Relaxed structures from a DFT study of AlH(CH3)2 adsorbed on Al-terminated θ-CuAl2(001) precovered with 2.2 acac per nm²

They can include metastable forms and reference structures, such as a clean host or a free molecule. Learned potentials proposed many of the starting structures, and made any amorphous part.

A slab (Al80C20Cu30H28O8), relaxed in rev-vdW-DF2 with the first 60 atoms held:
166
Lattice="13.5152 0 0 0 13.5152 0 0 0 27.5" pbc="T T F"
Al 2.275 0.068 6
Al 5.474 0.428 6
Al 13.447 2.275 6
Al 3.131 2.635 6
Al 7.681 2.771 6
Al 10.88 3.131 6
Al 5.338 4.978 6
Al 8.537 5.338 6
Al 13.087 5.474 6
Al 2.771 5.834 6
Al 10.744 7.681 6
Al 0.428 8.041 6
Al 4.978 8.177 6
Al 8.177 8.537 6
Al 2.635 10.384 6
Al 5.834 10.744 6
Al 10.384 10.88 6
Al 0.068 11.24 6
Al 8.041 13.087 6
Al 11.24 13.447 6
Cu 0 0 7.218
Cu 9.461 1.352 7.218
Cu 5.406 2.703 7.218
Cu 1.352 4.055 7.218
Cu 10.812 5.406 7.218
Cu 6.758 6.758 7.218
Cu 2.703 8.109 7.218
Cu 12.164 9.461 7.218
Cu 8.109 10.812 7.218
Cu 4.055 12.164 7.218
Al 3.987 0.924 8.435
Al 7.186 1.284 8.435
Al 11.736 1.419 8.435
Al 1.419 1.779 8.435
Al 9.393 3.627 8.435
Al 12.591 3.987 8.435
Al 3.627 4.122 8.435
Al 6.826 4.482 8.435
Al 1.284 6.33 8.435
Al 4.482 6.69 8.435
Al 9.033 6.826 8.435
Al 12.232 7.186 8.435
Al 6.69 9.033 8.435
Al 9.889 9.393 8.435
Al 0.924 9.529 8.435
Al 4.122 9.889 8.435
Al 12.096 11.736 8.435
Al 1.779 12.096 8.435
Al 6.33 12.232 8.435
Al 9.529 12.591 8.435
Cu 0 0 9.653
Cu 9.461 1.352 9.653
Cu 5.406 2.703 9.653
Cu 1.352 4.055 9.653
Cu 10.812 5.406 9.653
Cu 6.758 6.758 9.653
Cu 2.703 8.109 9.653
Cu 12.164 9.461 9.653
Cu 8.109 10.812 9.653
Cu 4.055 12.164 9.653
Al 8.525 5.255 10.703
Al 11.21 13.416 10.741
Al 2.262 0.11 10.766
Al 3.104 2.627 10.765
Al 7.641 2.743 10.844
Al 13.067 5.505 10.822
Al 2.818 5.831 10.814
Al 0.408 8.1 10.834
Al 4.977 8.201 10.816
Al 8.239 8.487 10.827
Al 2.627 10.388 10.835
Al 10.359 10.89 10.791
Al 0.104 11.232 10.837
Al 8.007 13.082 10.806
Al 5.47 0.43 10.852
Al 13.482 2.268 10.93
Al 10.921 3.11 10.854
Al 5.348 4.961 10.895
Al 5.811 10.772 10.902
Al 10.845 7.638 10.989
Cu 6.742 6.701 12.042
Cu 9.43 1.373 12.13
Cu 10.812 5.367 12.126
Cu 2.683 8.148 12.132
Cu 12.155 9.523 12.111
Cu 4.027 12.223 12.068
Cu 5.379 2.715 12.151
Cu 1.298 4.071 12.151
Cu 8.053 10.744 12.208
Cu 0.015 13.504 12.153
Al 1.101 6.432 12.892
Al 3.741 1.003 13.027
Al 11.676 1.344 13.028
Al 9.155 3.698 13.024
Al 3.566 4.166 13.034
Al 6.528 8.961 13.044
Al 11.894 11.811 13.013
Al 7.107 1.092 13.064
Al 8.912 6.597 13.062
Al 9.901 9.357 13.084
Al 1.781 12.076 13.056
Al 4.517 6.964 13.248
Al 3.99 10.031 13.226
Al 9.393 12.621 13.165
Al 12.555 4.177 13.315
Al 6.688 4.541 13.414
Al 6.228 12.1 13.39
Al 1.295 1.865 13.452
Al 0.641 9.191 13.491
Al 12.27 6.939 14.089
O 9.475 7.927 14.233
O 12.249 2.587 14.284
O 4.193 5.453 14.284
O 1.544 10.652 14.264
O 5.504 7.981 14.517
O 12.645 5.176 14.917
C 2.92 10.355 14.94
C 5.445 4.991 15.035
O 13.196 8.518 15.018
O 5.568 11.541 14.985
C 13.509 2.247 15.056
C 10.619 7.525 15.166
H 12.917 0.163 15.325
H 4.606 2.993 15.306
H 2.423 8.259 15.362
H 9.706 5.577 15.57
C 6.063 7.413 15.654
C 3.304 11.588 15.677
C 4.566 12.091 15.703
C 12.301 9.212 15.805
H 13.265 11.133 15.819
H 5.389 0.545 15.88
C 13.194 1.041 15.931
C 0.404 3.403 15.897
C 5.01 3.825 15.908
C 0.029 4.701 15.864
C 6.011 6.083 15.874
C 11.03 8.759 15.883
C 2.737 9.18 15.885
H 7.537 8.925 16.02
C 10.037 6.482 16.11
H 1.107 6.522 16.23
H 2.558 12.041 16.344
H 3.706 8.967 16.359
H 0.571 0.766 16.518
H 5.875 3.431 16.465
C 6.705 8.423 16.548
H 10.322 9.273 16.546
C 12.807 10.418 16.521
C 4.959 13.278 16.53
H 12.37 1.263 16.633
H 4.238 4.139 16.636
H 1.135 3.143 16.668
H 9.176 6.886 16.67
H 2.008 9.395 16.686
H 6.483 5.737 16.799
C 0.548 5.752 16.789
H 10.802 6.162 16.833
H 5.989 9.213 16.827
H 4.103 0.181 17.077
H 11.986 10.911 17.056
H 0.077 10.146 17.245
H 5.746 12.998 17.248
H 13.234 6.27 17.302
H 1.213 5.319 17.547
H 7.1 7.955 17.459
